Relaxed structures from a DFT study of N on Ge's site next to P on Ge's site in Ge (Fd-3m); at the measured lattice

They can include metastable forms, forms that only their symmetry keeps from distorting, and reference structures, such as a clean host or a free molecule. Many lattices were held, and may come from another functional. Learned potentials proposed many of the starting structures, and made any amorphous part.

A supercell with the defect (62 Ge, 1 N and 1 P atoms), relaxed in HSE06:
64
Lattice="-11.3141 0.0001 0 -0.0001 11.3155 0 0 0 -11.3156" pbc="T T T"
Ge -4.82 0.838 -10.96
Ge -10.664 0.77 -10.605
Ge -7.791 3.537 -10.613
P -2.118 3.54 -10.577
Ge -4.888 6.308 -10.605
Ge -10.577 6.395 -10.567
Ge -7.772 9.2 -10.613
Ge -2.121 9.181 -10.613
Ge -6.255 2.145 -9.333
Ge -3.512 10.717 -9.333
Ge -0.703 2.271 -9.187
Ge -9.156 4.972 -9.174
Ge -3.387 4.955 -9.186
Ge -6.333 7.761 -9.22
Ge -0.686 7.816 -9.174
Ge -9.211 10.64 -9.22
Ge -7.735 0.729 -7.857
Ge -4.928 9.237 -7.857
Ge -2.119 0.759 -7.83
Ge -4.898 3.539 -7.83
Ge -7.743 6.378 -7.764
Ge -10.594 9.23 -7.764
Ge -10.574 3.591 -7.733
Ge -2.067 6.398 -7.733
Ge -9.179 2.116 -6.364
Ge -3.542 2.115 -6.373
Ge -6.335 4.928 -6.38
Ge -9.193 7.78 -6.365
Ge -3.542 7.793 -6.364
Ge -6.382 10.591 -6.425
Ge -0.73 10.637 -6.38
Ge -0.678 4.98 -6.309
Ge -4.985 0.672 -5
Ge -2.123 3.534 -4.953
Ge -7.784 9.188 -4.962
Ge -10.672 0.719 -4.91
Ge -7.775 3.532 -4.937
Ge -4.938 6.299 -4.91
Ge -10.584 6.388 -4.895
Ge -2.126 9.198 -4.938
Ge -6.378 2.064 -3.554
Ge -6.383 7.735 -3.554
Ge -9.237 10.589 -3.554
Ge -3.593 10.594 -3.554
Ge -9.2 4.929 -3.495
Ge -0.729 7.772 -3.495
Ge -0.827 2.12 -3.441
Ge -3.537 4.831 -3.441
Ge -7.819 0.673 -2.147
Ge -10.665 3.531 -2.067
Ge -7.725 6.297 -2.096
Ge -2.127 6.307 -2.067
Ge -10.675 9.247 -2.096
Ge -4.985 9.153 -2.147
Ge -2.479 0.818 -2.012
Ge -4.839 3.178 -2.012
N -3.923 1.734 -1.125
Ge -9.198 2.115 -0.719
Ge -6.251 4.819 -0.694
Ge -9.186 7.786 -0.715
Ge -3.542 7.774 -0.719
Ge -6.374 10.599 -0.748
Ge -0.839 10.721 -0.694
Ge -0.717 4.94 -0.563

A supercell with the defect (62 Ge, 1 N and 1 P atoms), relaxed in PBEsol:
64
Lattice="-11.3141 0.0001 0 -0.0001 11.3155 0 0 0 -11.3156" pbc="T T T"
Ge -4.811 0.846 -10.957
Ge -10.663 0.772 -10.601
Ge -7.794 3.537 -10.619
P -2.145 3.513 -10.582
Ge -4.885 6.309 -10.601
Ge -10.58 6.392 -10.566
Ge -7.775 9.197 -10.612
Ge -2.121 9.178 -10.619
Ge -6.253 2.15 -9.338
Ge -3.507 10.719 -9.338
Ge -0.702 2.273 -9.184
Ge -9.158 4.968 -9.175
Ge -3.385 4.956 -9.184
Ge -6.333 7.76 -9.218
Ge -0.689 7.814 -9.175
Ge -9.212 10.64 -9.218
Ge -7.732 0.731 -7.863
Ge -4.926 9.24 -7.863
Ge -2.116 0.755 -7.83
Ge -4.902 3.542 -7.83
Ge -7.743 6.376 -7.765
Ge -10.596 9.229 -7.765
Ge -10.577 3.596 -7.726
Ge -2.061 6.395 -7.726
Ge -9.176 2.115 -6.37
Ge -3.543 2.115 -6.377
Ge -6.339 4.926 -6.377
Ge -9.195 7.777 -6.366
Ge -3.542 7.796 -6.37
Ge -6.381 10.592 -6.428
Ge -0.731 10.634 -6.378
Ge -0.675 4.982 -6.294
Ge -4.984 0.673 -5.001
Ge -2.127 3.53 -4.953
Ge -7.784 9.188 -4.968
Ge -10.67 0.716 -4.913
Ge -7.78 3.531 -4.934
Ge -4.941 6.302 -4.913
Ge -10.58 6.392 -4.883
Ge -2.127 9.193 -4.934
Ge -6.377 2.064 -3.554
Ge -6.385 7.737 -3.555
Ge -9.235 10.587 -3.555
Ge -3.594 10.596 -3.554
Ge -9.198 4.928 -3.487
Ge -0.729 7.774 -3.487
Ge -0.824 2.113 -3.445
Ge -3.544 4.833 -3.445
Ge -7.816 0.671 -2.147
Ge -10.67 3.53 -2.068
Ge -7.721 6.297 -2.094
Ge -2.128 6.302 -2.068
Ge -4.986 9.156 -2.147
Ge -10.675 9.251 -2.094
Ge -2.471 0.814 -2.015
Ge -4.843 3.186 -2.015
N -3.894 1.763 -1.115
Ge -9.2 2.114 -0.724
Ge -6.247 4.821 -0.694
Ge -9.188 7.784 -0.719
Ge -3.543 7.772 -0.724
Ge -6.371 10.602 -0.742
Ge -0.836 10.725 -0.694
Ge -0.728 4.929 -0.557

A supercell with the defect (62 Ge, 1 N and 1 P atoms), relaxed in RPBE:
64
Lattice="-11.3141 0.0001 0 -0.0001 11.3155 0 0 0 -11.3156" pbc="T T T"
Ge -4.811 0.847 -10.95
Ge -10.665 0.774 -10.602
Ge -7.794 3.537 -10.618
P -2.158 3.5 -10.59
Ge -4.883 6.307 -10.602
Ge -10.583 6.389 -10.568
Ge -7.777 9.195 -10.612
Ge -2.121 9.178 -10.618
Ge -6.253 2.149 -9.335
Ge -3.509 10.72 -9.335
Ge -0.706 2.277 -9.187
Ge -9.156 4.97 -9.175
Ge -3.38 4.951 -9.187
Ge -6.331 7.759 -9.221
Ge -0.688 7.816 -9.175
Ge -9.213 10.641 -9.221
Ge -7.731 0.733 -7.865
Ge -4.924 9.241 -7.865
Ge -2.114 0.757 -7.831
Ge -4.9 3.543 -7.831
Ge -7.741 6.378 -7.764
Ge -10.594 9.231 -7.764
Ge -10.577 3.597 -7.727
Ge -2.061 6.395 -7.727
Ge -9.179 2.11 -6.371
Ge -3.543 2.115 -6.377
Ge -6.339 4.925 -6.377
Ge -9.195 7.777 -6.366
Ge -3.547 7.793 -6.371
Ge -6.382 10.59 -6.431
Ge -0.733 10.634 -6.377
Ge -0.673 4.984 -6.292
Ge -4.984 0.673 -5.004
Ge -2.126 3.531 -4.954
Ge -7.783 9.189 -4.968
Ge -10.67 0.718 -4.913
Ge -7.783 3.531 -4.937
Ge -4.939 6.302 -4.913
Ge -10.578 6.394 -4.88
Ge -2.127 9.19 -4.937
Ge -6.378 2.066 -3.558
Ge -6.386 7.737 -3.555
Ge -9.235 10.587 -3.555
Ge -3.592 10.594 -3.558
Ge -9.2 4.926 -3.484
Ge -0.732 7.773 -3.484
Ge -0.823 2.114 -3.445
Ge -3.544 4.835 -3.445
Ge -7.815 0.671 -2.147
Ge -10.673 3.53 -2.065
Ge -7.719 6.296 -2.092
Ge -2.127 6.299 -2.065
Ge -4.986 9.157 -2.147
Ge -10.676 9.253 -2.092
Ge -2.462 0.813 -2.02
Ge -4.844 3.195 -2.02
N -3.879 1.778 -1.102
Ge -9.199 2.113 -0.724
Ge -6.247 4.822 -0.694
Ge -9.191 7.782 -0.722
Ge -3.544 7.773 -0.724
Ge -6.371 10.602 -0.738
Ge -0.836 10.725 -0.694
Ge -0.737 4.921 -0.55

A supercell with the defect (62 Ge, 1 N and 1 P atoms), relaxed in r2SCAN:
64
Lattice="-11.3141 0.0001 0 -0.0001 11.3155 0 0 0 -11.3156" pbc="T T T"
Ge -4.821 0.837 -10.953
Ge -10.661 0.767 -10.605
Ge -7.792 3.537 -10.614
P -2.122 3.536 -10.576
Ge -4.89 6.311 -10.605
Ge -10.577 6.395 -10.566
Ge -7.772 9.2 -10.613
Ge -2.12 9.181 -10.614
Ge -6.257 2.148 -9.33
Ge -3.509 10.715 -9.33
Ge -0.702 2.265 -9.185
Ge -9.157 4.97 -9.174
Ge -3.393 4.956 -9.185
Ge -6.333 7.762 -9.218
Ge -0.687 7.815 -9.174
Ge -9.21 10.64 -9.218
Ge -7.734 0.729 -7.856
Ge -4.928 9.238 -7.855
Ge -2.118 0.757 -7.827
Ge -4.9 3.539 -7.827
Ge -7.742 6.378 -7.765
Ge -10.594 9.23 -7.765
Ge -10.575 3.59 -7.734
Ge -2.068 6.397 -7.734
Ge -9.177 2.117 -6.366
Ge -3.543 2.115 -6.372
Ge -6.336 4.928 -6.377
Ge -9.193 7.779 -6.365
Ge -3.54 7.795 -6.366
Ge -6.381 10.591 -6.423
Ge -0.729 10.636 -6.377
Ge -0.678 4.98 -6.309
Ge -4.985 0.673 -4.997
Ge -2.123 3.535 -4.954
Ge -7.785 9.188 -4.965
Ge -10.668 0.718 -4.912
Ge -7.776 3.532 -4.937
Ge -4.939 6.304 -4.912
Ge -10.584 6.388 -4.896
Ge -2.126 9.196 -4.937
Ge -6.379 2.065 -3.554
Ge -6.385 7.736 -3.553
Ge -9.237 10.588 -3.554
Ge -3.593 10.593 -3.554
Ge -9.2 4.93 -3.494
Ge -0.728 7.772 -3.494
Ge -0.823 2.12 -3.445
Ge -3.537 4.834 -3.445
Ge -7.818 0.672 -2.149
Ge -10.663 3.531 -2.069
Ge -7.727 6.3 -2.096
Ge -2.127 6.308 -2.069
Ge -10.672 9.245 -2.096
Ge -4.985 9.154 -2.148
Ge -2.469 0.812 -2.017
Ge -4.844 3.188 -2.017
N -3.921 1.736 -1.131
Ge -9.199 2.114 -0.72
Ge -6.255 4.823 -0.692
Ge -9.186 7.786 -0.713
Ge -3.543 7.773 -0.72
Ge -6.374 10.599 -0.747
Ge -0.835 10.717 -0.692
Ge -0.718 4.94 -0.565
